Relaxed structures: Al0.6875Ga0.3125As0.4375P0.1875Sb0.375/AlAs on GaAs(001)

Each layer is strained to the substrate's lattice, and an alloy is one quasirandom cell.

Bulk Al0.6875Ga0.3125As0.4375P0.1875Sb0.375, strained in its (001) plane (11 Al, 7 As, 5 Ga, 3 P and 6 Sb atoms), relaxed in r2SCAN+rVV10:
32
Lattice="7.9917 0 0 0 7.9917 0 0 0 11.879" pbc="T T T"
Al 4.001 4.112 0.799
Ga 4.125 7.892 0.761
Al 7.801 0.002 0.888
Al 0.015 4.003 0.913
As 2.045 4.049 2.307
As 5.963 4.028 2.287
Sb 2.019 7.977 2.265
P 5.926 7.952 2.285
Al 5.895 1.931 3.606
Al 5.981 6.055 3.712
Ga 2.122 2.084 3.758
Ga 2.001 5.947 3.858
As 4.061 1.97 5.212
Sb 7.969 1.969 5.205
As 4.037 6.017 5.206
As 7.941 6.039 5.198
Al 4.1 3.999 6.558
Al 7.867 4.118 6.657
Ga 4.001 7.978 6.7
Al 0.008 7.882 6.81
Sb 2.022 4.011 8.124
As 5.946 4.035 8.115
P 2.038 7.922 8.109
P 5.966 7.957 8.103
Al 5.984 1.961 9.414
Al 1.999 1.808 9.532
Al 5.898 6.035 9.526
Ga 2.116 6.115 9.656
Sb 4.03 1.991 11.131
Sb 7.948 1.99 11.123
As 4.058 6.003 11.123
Sb 7.967 6.008 11.121

A superlattice of the two layers (40 Al, 36 As, 8 Ga, 4 P and 8 Sb atoms), relaxed in r2SCAN:
96
Lattice="7.9917 0 0 0 7.9917 0 0 0 34.8596" pbc="T T T"
Ga 4.1 7.961 0.74
Al 7.846 0.002 0.758
Al 4.003 4.015 0.825
Al 7.986 3.996 0.853
Sb 1.999 7.988 2.241
P 5.969 7.97 2.193
As 2.015 4.023 2.279
As 5.979 4.011 2.273
Al 5.921 1.915 3.576
Al 5.986 6.069 3.649
Ga 2.096 2.081 3.75
Ga 2 5.937 3.81
As 4.064 1.965 5.168
Sb 7.96 1.965 5.21
As 4.043 6.02 5.156
As 7.939 6.041 5.159
Al 4.101 3.999 6.519
Al 7.862 4.128 6.635
Ga 4 7.975 6.667
Al 0.006 7.871 6.792
Sb 2.023 4.014 8.1
As 5.94 4.038 8.092
P 2.038 7.92 8.086
P 5.962 7.954 8.078
Al 5.982 1.959 9.393
Al 1.997 1.805 9.512
Al 5.895 6.037 9.507
Ga 2.114 6.118 9.641
Sb 4.03 1.984 11.114
Sb 7.944 1.979 11.109
As 4.059 6.013 11.105
Sb 7.961 6.019 11.109
Al 3.998 4.117 12.645
Ga 4.133 7.89 12.644
Al 7.788 0.003 12.778
Al 0.012 4.003 12.764
As 5.957 4.036 14.13
As 2.045 4.057 14.148
Sb 2.019 7.975 14.145
P 5.92 7.951 14.203
Al 5.876 1.972 15.484
Ga 2.132 2.104 15.608
Al 5.978 6.017 15.612
Ga 2 5.933 15.729
Sb 7.974 2.012 17.039
As 4.046 2.02 17.103
As 4.025 5.981 17.108
As 7.954 5.979 17.096
Al 3.999 0 18.515
Al 4.027 4.004 18.547
Al 7.966 4.08 18.616
Al 0.006 7.908 18.588
As 2.018 4.011 19.974
As 5.977 4.013 20.029
As 2.022 7.979 19.979
As 5.979 7.981 19.982
Al 2.001 2.001 21.392
Al 5.996 1.99 21.411
Al 2.023 5.994 21.42
Al 5.977 6.008 21.439
As 0.007 1.997 22.827
As 3.993 1.997 22.831
As 0.008 5.998 22.83
As 3.995 5.998 22.868
Al 0.005 0.002 24.258
Al 3.995 0.01 24.271
Al 0.003 3.997 24.255
Al 3.997 3.989 24.268
As 1.997 0.004 25.687
As 5.999 0.004 25.687
As 1.997 3.995 25.688
As 5.999 3.995 25.688
Al 1.998 1.996 27.11
Al 5.997 1.999 27.115
Al 1.998 5.998 27.107
Al 5.996 5.995 27.112
As 0.005 1.995 28.534
As 3.993 1.995 28.536
As 0.005 5.998 28.537
As 3.992 5.999 28.535
Al 0.013 3.993 29.95
Al 0.001 0.003 29.965
Al 3.996 0.001 29.969
Al 3.981 3.997 29.952
As 5.995 3.992 31.341
As 1.995 0.004 31.397
As 5.997 0.005 31.392
As 1.995 3.992 31.401
Al 1.997 1.993 32.836
Al 5.991 2.026 32.792
Al 1.988 5.998 32.82
Al 6.005 5.967 32.775
As 4.015 2.017 34.24
As 7.967 2.023 34.241
As 4.018 5.963 34.196
As 7.97 5.971 34.239
